Relaxed surfaces of LaPdGa (Pnma)

Miller indices refer to the conventional cell with roughly a = 7.2 Å, b = 4.6 Å, c = 7.9 Å. A slab's termination, or an adsorbate's site, needn't be the most stable one. Unless it was free, the lattice is the bulk crystal's, which may come from another functional.

A (101) slab (8 Ga, 8 La and 8 Pd atoms), relaxed in RPBE:
24
Lattice="4.6703 0 0 0 10.8282 0 0 0 24.6107" pbc="T T F"
La 3.503 9.936 8.001
La 1.168 4.631 8.089
Ga 3.503 2.45 8.29
Pd 1.168 7.785 8.367
Pd 1.168 1.302 8.926
Ga 3.503 6.864 8.91
Pd 3.503 4.508 10.16
Ga 1.168 9.728 10.157
Ga 1.168 3.322 10.949
La 3.503 1.043 11.152
Pd 3.503 8.835 11.229
La 1.168 6.698 11.34
La 3.503 4.131 13.271
Pd 1.168 1.993 13.382
La 1.168 9.785 13.458
Ga 3.503 7.506 13.662
Ga 3.503 1.1 14.453
Pd 1.168 6.32 14.451
Ga 1.168 3.964 15.701
Pd 3.503 9.526 15.685
Pd 3.503 3.043 16.243
Ga 1.168 8.378 16.32
La 3.503 6.197 16.522
La 1.168 0.893 16.61

A (101) slab with H added as an adsorbate (16 Ga, 1 H, 16 La and 16 Pd atoms), relaxed in RPBE with the first 28 atoms held:
49
Lattice="9.3406 0 0 0 10.8282 0 0 0 24.6107" pbc="T T F"
La 1.168 4.631 6.839
La 5.838 4.631 6.839
La 3.503 9.936 6.751
La 8.173 9.936 6.751
Ga 3.503 2.45 7.04
Ga 8.173 2.45 7.04
Pd 1.168 7.785 7.117
Pd 5.838 7.785 7.117
Pd 1.168 1.302 7.676
Pd 5.838 1.302 7.676
Ga 3.503 6.864 7.66
Ga 8.173 6.864 7.66
Pd 3.503 4.508 8.91
Pd 8.173 4.508 8.91
Ga 1.168 9.728 8.907
Ga 5.838 9.728 8.907
Ga 1.168 3.322 9.699
Ga 5.838 3.322 9.699
La 3.503 1.043 9.902
La 8.173 1.043 9.902
Pd 3.503 8.835 9.979
Pd 8.173 8.835 9.979
La 1.168 6.698 10.09
La 5.838 6.698 10.09
La 3.503 4.131 12.021
La 8.173 4.131 12.021
Pd 1.168 1.993 12.132
Pd 5.838 1.993 12.132
La 1.167 9.813 12.215
La 5.838 9.813 12.215
Ga 3.503 7.514 12.408
Ga 8.173 7.497 12.399
Ga 8.173 1.144 13.199
Pd 1.171 6.304 13.181
Pd 5.835 6.304 13.181
Ga 3.503 1.105 13.262
Ga 1.135 3.927 14.405
Ga 5.87 3.927 14.405
Pd 3.503 9.497 14.394
Pd 8.173 9.48 14.37
Pd 3.503 3.027 15.002
Ga 1.167 8.349 15.038
Ga 5.839 8.349 15.038
Pd 8.173 3.02 15.208
La 3.503 6.143 15.248
La 8.173 6.121 15.268
La 1.056 0.898 15.44
La 5.95 0.898 15.44
H 8.173 1.787 16.515

A (101) slab with H added as an adsorbate (16 Ga, 1 H, 16 La and 16 Pd atoms), relaxed in RPBE with the first 28 atoms held:
49
Lattice="9.3406 0 0 0 10.8282 0 0 0 24.6107" pbc="T T F"
La 1.168 4.631 6.839
La 5.838 4.631 6.839
La 3.503 9.936 6.751
La 8.173 9.936 6.751
Ga 3.503 2.45 7.04
Ga 8.173 2.45 7.04
Pd 1.168 7.785 7.117
Pd 5.838 7.785 7.117
Pd 1.168 1.302 7.676
Pd 5.838 1.302 7.676
Ga 3.503 6.864 7.66
Ga 8.173 6.864 7.66
Pd 3.503 4.508 8.91
Pd 8.173 4.508 8.91
Ga 1.168 9.728 8.907
Ga 5.838 9.728 8.907
Ga 1.168 3.322 9.699
Ga 5.838 3.322 9.699
La 3.503 1.043 9.902
La 8.173 1.043 9.902
Pd 3.503 8.835 9.979
Pd 8.173 8.835 9.979
La 1.168 6.698 10.09
La 5.838 6.698 10.09
La 3.503 4.131 12.021
La 8.173 4.131 12.021
Pd 1.168 1.993 12.132
Pd 5.838 1.993 12.132
La 5.837 9.808 12.18
La 1.168 9.707 12.308
Ga 3.538 7.502 12.389
Ga 8.137 7.503 12.389
Pd 1.167 6.425 13.146
Ga 3.486 1.09 13.216
Ga 8.19 1.089 13.216
Pd 5.837 6.277 13.178
Ga 1.167 4.036 14.384
Ga 5.838 4.014 14.518
Pd 3.517 9.504 14.49
Pd 8.157 9.503 14.49
Pd 3.499 3.084 14.957
Pd 8.176 3.084 14.955
Ga 5.836 8.323 14.997
La 5.838 0.861 15.327
La 3.389 6.28 15.291
La 8.285 6.28 15.291
Ga 1.166 8.667 15.31
La 1.168 1.066 15.407
H 1.166 7.157 16.232

A (101) slab with H added as an adsorbate (16 Ga, 1 H, 16 La and 16 Pd atoms), relaxed in RPBE with the first 28 atoms held:
49
Lattice="9.3406 0 0 0 10.8282 0 0 0 24.6107" pbc="T T F"
La 1.168 4.631 6.839
La 5.838 4.631 6.839
La 3.503 9.936 6.751
La 8.173 9.936 6.751
Ga 3.503 2.45 7.04
Ga 8.173 2.45 7.04
Pd 1.168 7.785 7.117
Pd 5.838 7.785 7.117
Pd 1.168 1.302 7.676
Pd 5.838 1.302 7.676
Ga 3.503 6.864 7.66
Ga 8.173 6.864 7.66
Pd 3.503 4.508 8.91
Pd 8.173 4.508 8.91
Ga 1.168 9.728 8.907
Ga 5.838 9.728 8.907
Ga 1.168 3.322 9.699
Ga 5.838 3.322 9.699
La 3.503 1.043 9.902
La 8.173 1.043 9.902
Pd 3.503 8.835 9.979
Pd 8.173 8.835 9.979
La 1.168 6.698 10.09
La 5.838 6.698 10.09
La 3.503 4.131 12.021
La 8.173 4.131 12.021
Pd 1.168 1.993 12.132
Pd 5.838 1.993 12.132
La 1.164 9.801 12.191
La 5.841 9.801 12.191
Ga 8.173 7.508 12.429
Ga 3.503 7.592 12.477
Ga 3.503 1.077 13.151
Pd 1.163 6.234 13.183
Pd 5.842 6.234 13.183
Ga 8.173 1.119 13.257
Ga 1.159 3.881 14.446
Ga 5.846 3.881 14.446
Pd 8.173 9.551 14.407
Pd 3.503 9.467 14.561
Pd 3.503 3.03 14.945
Ga 1.082 8.292 14.986
Ga 5.924 8.292 14.986
Pd 8.173 3.008 15.073
La 8.173 6.074 15.272
La 3.503 6.186 15.262
La 1.287 0.789 15.395
La 5.719 0.789 15.395
H 3.503 10.418 16.062
